Relaxed point defects in Si3N8Ge3 (P-6)

Each is one defect in a periodic cell, named by the atoms that it adds and removes. Nearby atoms may have rearranged, and its site needn't be the most stable one. Unless it was free, the lattice is the bulk crystal's, which may come from another functional.

Ge in place of one N atom (Ge19N47Si18, charge -1), loosely relaxed in r2SCAN:
84
Lattice="3.9102 -6.7727 5.9804 -7.8205 0 5.9804 -3.9102 -6.7727 -5.9804" pbc="T T T"
Ge -4.158 -9.489 -1.481
N -6.502 -7.053 -1.454
Ge -1.454 -5.652 -1.523
N -2.761 -4.317 -1.526
N -2.382 -8.956 -1.449
Ge -6.138 -5.213 -1.427
N -1.296 -11.532 0.011
N -0.014 -9.009 0.018
N -5.008 -8.902 0.011
Si -1.635 -8.409 0.024
Si -6.466 -7.997 0.014
N -9.642 -6.797 -0.035
N -1.583 -6.681 -0.004
N -4.93 -4.96 -0.036
Si -3.554 -3.954 -0.008
N -3.884 -2.259 0.019
N -1.082 -2.063 -0.003
Ge -7.82 -4.513 1.024
N -3.912 -11.291 1.288
N -0.001 -4.516 1.388
Ge -2.22 -11.969 1.533
N 0.913 -11.195 1.513
Ge -4.168 -9.486 1.532
N -2.408 -8.865 1.526
N -6.404 -7.159 1.514
Ge -9.541 -5.791 1.512
Ge -1.439 -5.648 1.496
Ge -5.854 -5.37 1.511
N -2.774 -4.351 1.515
Ge -0.26 -2.704 1.498
N -1.276 -11.543 3.044
Si -7.551 -10.763 3.021
Si 0.231 -10.716 3.013
N -7.836 -9.058 3.014
N -0.016 -9.007 3.014
N -5.01 -8.887 3.045
Si -9.46 -8.481 3.023
Si -1.634 -8.4 3.019
Si -6.477 -7.991 3.014
Si 1.294 -7.888 3.025
N -9.599 -6.775 3.048
N -1.578 -6.676 3.004
N -4.977 -4.925 3.049
Si -3.569 -3.953 3.024
N -3.88 -2.258 3.014
N -1.081 -2.067 3.004
Si -5.484 -1.617 3.014
Si -2.547 -1.159 3.019
N -3.908 -11.292 4.086
N -0.001 -4.515 4.317
N -7.821 -4.516 4.369
N -6.763 -11.163 4.527
N -2.372 -8.882 4.525
N -6.614 -7.007 4.454
N 1.253 -7.005 4.533
Ge -1.433 -5.631 4.501
Ge -6.11 -5.208 4.459
Ge 1.68 -5.201 4.5
N -2.785 -4.362 4.531
Ge -8.078 -2.689 4.458
N -6.267 -2.227 4.455
Ge -5.351 -12.398 4.553
Ge -4.148 -9.489 4.556
N -4.971 -8.561 5.944
Si -7.602 -10.722 5.994
Si -1.573 -8.377 5.994
Si -6.532 -7.876 5.971
Si 1.356 -7.928 6.005
N -1.52 -6.661 5.991
N -5.154 -4.809 5.979
Si -3.632 -3.987 6.004
N -3.922 -2.284 5.998
Si -5.553 -1.72 5.971
Ge -4.154 -9.155 7.492
N -2.327 -8.744 7.494
N -6.579 -7.003 7.495
N 1.346 -7.031 7.506
Ge -1.437 -5.642 7.513
Ge -6.123 -5.199 7.479
N -2.854 -4.427 7.507
N -6.291 -2.193 7.492
N -4.979 -8.618 9.029
N -1.534 -6.672 9.024
N -5.162 -4.803 8.985

Ge in place of one N atom (Ge19N47Si18, charge -3), loosely relaxed in r2SCAN:
84
Lattice="3.9102 -6.7727 5.9804 -7.8205 0 5.9804 -3.9102 -6.7727 -5.9804" pbc="T T T"
Ge -1.461 -5.669 -1.525
Ge -6.066 -5.238 -1.544
N -2.742 -4.305 -1.517
Ge -4.165 -9.494 -1.439
N -2.378 -8.98 -1.411
N -6.453 -7.088 -1.443
N -4.943 -4.956 -0.072
N -1.282 -11.518 0.03
Si -1.61 -8.428 0.05
Si -6.465 -8.003 0.041
N -9.893 -6.896 0.028
N -1.602 -6.691 0.004
Si -3.568 -3.955 -0.016
N -3.88 -2.259 0.043
N -1.084 -2.06 0.018
N -5.005 -8.911 0.068
Ge -7.974 -4.445 0.669
N -3.939 -11.298 1.093
N -0.029 -4.513 1.318
Ge -5.984 -5.308 1.416
N -2.383 -8.889 1.549
N -6.435 -7.131 1.533
Ge -9.547 -5.859 1.498
Ge -1.448 -5.656 1.503
N -2.803 -4.374 1.514
Ge -0.267 -2.711 1.521
Ge -2.254 -11.943 1.567
Ge -4.15 -9.53 1.617
N -1.097 -11.684 2.977
Si -7.522 -10.779 3.049
Si 0.293 -10.708 2.984
N -7.819 -9.063 3.031
N 0.005 -9.004 3.025
Si -1.621 -8.405 3.043
Si -6.455 -7.988 3.046
N -1.589 -6.676 3.009
N -5.093 -4.856 2.971
Si -3.618 -3.971 3.006
N -3.887 -2.272 3.026
N -1.086 -2.086 3.028
Si -5.493 -1.617 3.028
Si -2.553 -1.176 3.034
N -4.985 -8.874 3.11
Si -9.453 -8.516 3.054
Si 1.281 -7.849 3.057
N -9.629 -6.81 3.072
N -3.626 -11.25 3.655
N -0.015 -4.514 4.249
N -7.852 -4.506 4.262
Ge -6.143 -5.19 4.437
N -6.717 -11.183 4.523
N -2.329 -8.841 4.535
N -6.656 -6.98 4.466
Ge -1.444 -5.638 4.513
Ge 1.679 -5.181 4.527
N -2.846 -4.407 4.521
Ge -8.087 -2.672 4.46
N -6.261 -2.275 4.468
N 1.229 -6.986 4.577
Ge -5.148 -12.407 4.657
Ge -4.085 -9.595 4.652
Si -7.558 -10.727 5.979
N -7.8 -8.997 6.009
Si -1.582 -8.377 6.011
N -4.891 -8.272 6.002
Si 1.351 -7.922 6.035
Si -6.502 -7.828 6.013
N -1.53 -6.661 6.013
N -5.191 -4.795 5.973
Si -3.655 -3.994 6.014
N -3.934 -2.284 6.016
Si -5.595 -1.746 6.016
N -6.829 -11.144 7.474
Ge -4.211 -9.104 7.498
N -2.334 -8.777 7.511
N 1.342 -7.031 7.531
N -6.669 -6.95 7.55
Ge -1.424 -5.652 7.546
Ge -6.143 -5.169 7.5
N -2.865 -4.447 7.51
N -6.276 -2.308 7.555
N -5.156 -4.805 9.004
N -4.974 -8.531 9.075
N -1.517 -6.676 9.062

Ge in place of one N atom (Ge19N47Si18, charge +4, atomic moments summing to 0.7 μB), loosely relaxed in r2SCAN:
84
Lattice="3.9102 -6.7727 5.9804 -7.8205 0 5.9804 -3.9102 -6.7727 -5.9804" pbc="T T T"
Ge -4.135 -9.49 -1.496
N -2.387 -8.865 -1.463
N -6.489 -7.06 -1.467
Ge -1.406 -5.571 -1.528
Ge -6.061 -5.27 -1.467
N -2.809 -4.368 -1.512
N -1.307 -11.558 -0.003
N -7.797 -9.039 0.033
N -0.004 -9.037 0.019
N -4.984 -8.931 0.004
Si -1.615 -8.363 0.017
Si -6.411 -8.019 -0.008
N -1.47 -6.637 -0.032
N -5.038 -4.832 -0.025
Si -3.557 -3.927 0.001
N -3.888 -2.247 0.008
N -1.095 -2.082 -0.017
N -9.222 -6.537 0.1
Ge -8.076 -4.891 0.87
N 0.035 -4.473 1.412
Ge -2.24 -11.991 1.505
N 0.947 -11.33 1.492
Ge -4.127 -9.474 1.512
N -2.396 -8.828 1.497
N -10.323 -8.504 1.488
N -6.35 -7.164 1.514
Ge -1.414 -5.619 1.485
Ge -5.745 -5.449 1.501
N -2.796 -4.373 1.502
Ge -0.296 -2.691 1.49
Ge -10.407 -6.387 1.567
N -3.915 -11.289 1.679
N -1.28 -11.555 3.012
Si -7.586 -10.76 2.964
Si 0.23 -10.717 3.033
N -7.821 -9.048 2.986
N -5.014 -8.958 3.029
N 0.003 -9.031 2.966
Si -1.603 -8.378 2.977
Si -6.448 -8.011 3.034
Si 1.31 -7.913 3.001
N -9.341 -6.672 2.992
N -1.507 -6.662 2.98
N -5.08 -4.802 3.014
Si -3.576 -3.941 3.003
N -3.889 -2.25 3.004
N -1.076 -2.069 3.004
Si -5.476 -1.615 3.003
Si -2.545 -1.17 2.993
Si -9.385 -8.406 3.092
N -7.772 -4.465 4.238
Ge -5.441 -12.383 4.443
N -6.814 -11.192 4.48
Ge -4.106 -9.41 4.514
N -2.353 -8.877 4.484
N -6.521 -7.034 4.471
N 1.317 -7.03 4.487
Ge -1.454 -5.637 4.485
Ge -6.111 -5.219 4.466
Ge 1.669 -5.218 4.472
N -0.008 -4.521 4.503
N -2.83 -4.394 4.501
Ge -8.032 -2.659 4.486
N -6.287 -1.985 4.511
N -3.911 -11.302 4.871
Si -5.427 -1.601 5.945
Si -7.637 -10.735 5.953
N -5.005 -8.751 5.956
Si -1.569 -8.392 5.971
Si -6.524 -7.911 5.979
Si 1.357 -7.925 5.976
N -1.527 -6.677 5.985
N -5.212 -4.704 5.964
Si -3.644 -3.99 5.976
Ge -4.167 -9.16 7.489
N -2.367 -8.874 7.485
N -6.501 -7.028 7.476
N 1.375 -7.042 7.482
Ge -1.458 -5.62 7.463
Ge -6.116 -5.22 7.459
N -2.881 -4.439 7.472
N -5.013 -8.787 9.004
N -1.501 -6.664 8.969
N -5.23 -4.705 8.959

Ge in place of one N atom (Ge19N47Si18, charge +2, atomic moments summing to 0.7 μB), loosely relaxed in r2SCAN:
84
Lattice="3.9102 -6.7727 5.9804 -7.8205 0 5.9804 -3.9102 -6.7727 -5.9804" pbc="T T T"
Ge -1.429 -5.578 -1.585
Ge -4.11 -9.495 -1.515
N -2.371 -8.853 -1.49
N -6.459 -7.067 -1.466
Ge -6.058 -5.262 -1.451
N -2.811 -4.347 -1.524
N -1.5 -6.618 -0.06
N -1.293 -11.525 0.007
N -7.78 -9.033 0.014
N -4.968 -8.975 -0.013
N -0.003 -8.994 0.004
Si -1.613 -8.343 -0.005
Si -6.38 -8.029 0.004
N -5.03 -4.855 -0.014
Si -3.574 -3.944 -0.003
N -3.895 -2.252 0.014
N -1.087 -2.079 -0.009
N -9.275 -6.532 0.154
Ge -8.118 -4.907 0.963
N 0.031 -4.485 1.407
Ge -2.218 -11.998 1.513
Ge -4.116 -9.479 1.513
N -2.389 -8.812 1.488
N -10.221 -8.732 1.495
N -6.256 -7.225 1.516
Ge -1.421 -5.613 1.469
Ge -5.885 -5.428 1.487
N -2.794 -4.366 1.496
Ge -0.247 -2.69 1.482
Ge -10.658 -6.357 1.558
N -3.898 -11.297 1.66
N -9.382 -6.653 2.908
N -1.279 -11.523 3.02
Si -7.572 -10.749 2.977
Si 0.241 -10.675 3.015
N -7.801 -9.042 2.998
N -5 -9.001 3.043
N -0.003 -8.99 2.984
Si -9.377 -8.396 3.035
Si -1.61 -8.363 2.983
Si -6.415 -8.02 3.02
Si 1.327 -7.897 3
N -1.531 -6.649 2.974
N -5.091 -4.813 2.989
Si -3.596 -3.956 2.989
N -3.895 -2.254 3.003
N -1.069 -2.085 2.99
Si -5.495 -1.619 3.003
Si -2.54 -1.183 2.999
N -7.783 -4.461 4.229
N -6.521 -7.021 4.45
Ge -6.108 -5.21 4.448
Ge -5.441 -12.396 4.493
N -6.805 -11.179 4.498
Ge -4.112 -9.424 4.545
N -2.359 -8.869 4.49
N 1.322 -7.028 4.504
Ge -1.447 -5.633 4.485
Ge 1.696 -5.221 4.483
N 0.012 -4.53 4.48
N -2.832 -4.398 4.492
Ge -8.035 -2.643 4.476
N -6.28 -1.988 4.529
N -3.91 -11.312 4.904
Si -7.614 -10.689 5.981
N -4.984 -8.684 5.957
Si -1.588 -8.398 5.995
Si -6.502 -7.886 5.968
Si 1.355 -7.937 5.986
N -1.521 -6.674 5.991
N -5.195 -4.725 5.955
Si -3.64 -3.981 5.971
Si -5.429 -1.603 5.99
N -6.838 -11.205 7.48
Ge -4.221 -9.331 7.479
N -2.396 -8.873 7.495
N -6.519 -7.008 7.476
N 1.361 -7.046 7.49
Ge -1.453 -5.623 7.478
Ge -6.11 -5.208 7.458
N -2.872 -4.433 7.473
N -5 -8.749 8.998
N -1.502 -6.658 8.991
N -5.197 -4.74 8.965

Ge in place of one N atom (Ge19N47Si18, charge -2, atomic moments summing to 0.7 μB), loosely relaxed in r2SCAN:
84
Lattice="3.9102 -6.7727 5.9804 -7.8205 0 5.9804 -3.9102 -6.7727 -5.9804" pbc="T T T"
Ge -4.16 -9.494 -1.451
Ge -1.462 -5.666 -1.52
Ge -6.09 -5.232 -1.511
N -2.755 -4.314 -1.521
N -2.376 -8.98 -1.421
N -6.481 -7.073 -1.445
N -4.952 -4.948 -0.064
N -1.273 -11.527 0.007
N 0.009 -9.001 0.026
N -5.008 -8.908 0.047
Si -1.621 -8.424 0.045
Si -6.467 -8.001 0.033
N -9.782 -6.864 -0.002
N -1.597 -6.69 0.004
Si -3.566 -3.956 -0.013
N -3.882 -2.26 0.036
N -1.083 -2.063 0.009
Ge -7.937 -4.465 0.806
N -3.911 -11.293 1.166
N -0.02 -4.515 1.329
Ge -5.953 -5.326 1.443
Ge -2.219 -11.96 1.527
N 0.96 -11.167 1.503
N -2.393 -8.884 1.547
N -6.426 -7.139 1.528
Ge -9.558 -5.844 1.512
Ge -1.447 -5.654 1.503
N -2.798 -4.37 1.514
Ge -0.266 -2.709 1.513
Ge -4.16 -9.506 1.584
N -1.179 -11.612 2.994
Si -7.524 -10.775 3.036
Si 0.27 -10.707 2.995
N -7.823 -9.065 3.026
N -0.002 -9.003 3.021
Si -9.454 -8.509 3.046
Si -1.625 -8.401 3.037
Si -6.463 -7.989 3.034
Si 1.288 -7.865 3.044
N -1.585 -6.674 3.012
N -5.069 -4.871 2.991
Si -3.607 -3.967 3.01
N -3.885 -2.267 3.022
N -1.082 -2.077 3.023
Si -5.488 -1.611 3.034
Si -2.551 -1.172 3.029
N -4.995 -8.883 3.093
N -9.625 -6.803 3.068
N -3.761 -11.287 3.829
N -7.845 -4.513 4.28
N -0.009 -4.516 4.259
Ge -6.133 -5.195 4.446
N -6.717 -11.164 4.527
N -2.341 -8.863 4.535
N -6.65 -6.987 4.458
Ge -1.438 -5.636 4.515
Ge 1.681 -5.189 4.508
N -2.826 -4.396 4.52
Ge -8.085 -2.682 4.459
N -6.265 -2.265 4.465
Ge -5.214 -12.377 4.637
Ge -4.11 -9.548 4.631
N 1.241 -6.994 4.558
Si -7.566 -10.722 5.983
N -4.92 -8.361 5.971
Si -1.576 -8.376 6.008
Si 1.354 -7.926 6.022
Si -6.522 -7.836 5.996
N -1.518 -6.66 6.014
N -5.175 -4.803 5.973
Si -3.642 -3.999 6.009
N -3.926 -2.29 6.011
Si -5.576 -1.748 5.998
Ge -4.181 -9.109 7.487
N -2.331 -8.758 7.513
N -6.634 -6.968 7.53
N 1.346 -7.032 7.521
Ge -1.416 -5.648 7.546
Ge -6.134 -5.177 7.489
N -2.852 -4.44 7.508
N -6.282 -2.266 7.532
N -5.152 -4.806 8.993
N -4.978 -8.578 9.05
N -1.513 -6.668 9.069

Ge in place of one N atom (Ge19N47Si18, charge -4, atomic moments summing to 0.7 μB), loosely relaxed in r2SCAN:
84
Lattice="3.9102 -6.7727 5.9804 -7.8205 0 5.9804 -3.9102 -6.7727 -5.9804" pbc="T T T"
Ge -1.436 -5.656 -1.528
N -2.67 -4.262 -1.485
Ge -4.178 -9.491 -1.441
N -2.398 -8.931 -1.424
N -6.476 -7.081 -1.44
Ge -6.082 -5.198 -1.438
N 0.005 -8.995 0.038
Si -1.622 -8.412 0.048
Si -6.47 -7.979 0.038
N -9.913 -6.879 0.007
N -1.582 -6.674 0.004
N -4.801 -5.046 0.005
Si -3.52 -3.955 0.022
N -3.872 -2.257 0.048
N -1.075 -2.047 0.017
N -1.354 -11.478 0.146
N -5.011 -8.879 0.057
Ge -7.85 -4.524 0.411
N -4.034 -11.296 0.953
N -0.014 -4.51 1.31
Ge -9.474 -5.81 1.449
N -2.404 -8.87 1.543
N -6.452 -7.117 1.536
Ge -1.429 -5.649 1.513
Ge -5.92 -5.288 1.468
Ge -0.273 -2.71 1.521
Ge -4.172 -9.553 1.588
N -2.733 -4.324 1.563
Ge -2.383 -11.875 1.769
Si 0.313 -10.733 3.022
N -7.842 -9.052 3.036
N 0.007 -9.015 3.032
Si -9.463 -8.477 3.044
Si -1.618 -8.409 3.039
Si -6.477 -7.981 3.029
N -9.569 -6.764 3.035
N -1.572 -6.673 3.018
N -4.995 -4.909 3.035
Si -3.576 -3.953 3.046
N -3.892 -2.264 3.04
N -1.092 -2.081 3.026
Si -5.509 -1.638 3.009
Si -2.557 -1.156 3.043
N -1.008 -11.768 3.073
Si -7.583 -10.769 3.068
N -5.013 -8.868 3.066
Si 1.296 -7.872 3.056
N -3.493 -11.27 3.372
N -7.815 -4.512 4.24
N -0.007 -4.51 4.212
Ge -6.11 -5.203 4.449
N -6.828 -11.21 4.541
N -2.34 -8.852 4.522
N -6.643 -6.988 4.469
Ge -1.428 -5.631 4.529
Ge -8.096 -2.685 4.454
N -6.273 -2.273 4.462
Ge -5.28 -12.44 4.602
Ge -4.129 -9.58 4.585
N 1.262 -6.99 4.575
Ge 1.67 -5.168 4.602
N -2.81 -4.377 4.565
Si -7.613 -10.736 6.028
Si -1.586 -8.399 6.003
N -4.897 -8.329 5.984
Si -6.498 -7.848 6.01
N -1.565 -6.683 6.007
N -5.19 -4.794 5.996
Si -3.664 -3.974 6.035
N -3.948 -2.267 6.023
Si -5.606 -1.73 6.003
Si 1.355 -7.901 6.057
Ge -4.216 -9.233 7.449
N -6.778 -11.12 7.49
N -2.338 -8.832 7.496
N -6.647 -6.965 7.549
N 1.315 -7.008 7.55
Ge -1.473 -5.641 7.52
Ge -6.144 -5.178 7.519
N -2.914 -4.438 7.537
N -6.288 -2.273 7.549
N -4.979 -8.611 9.028
N -1.615 -6.696 9.015
N -5.206 -4.79 9.039
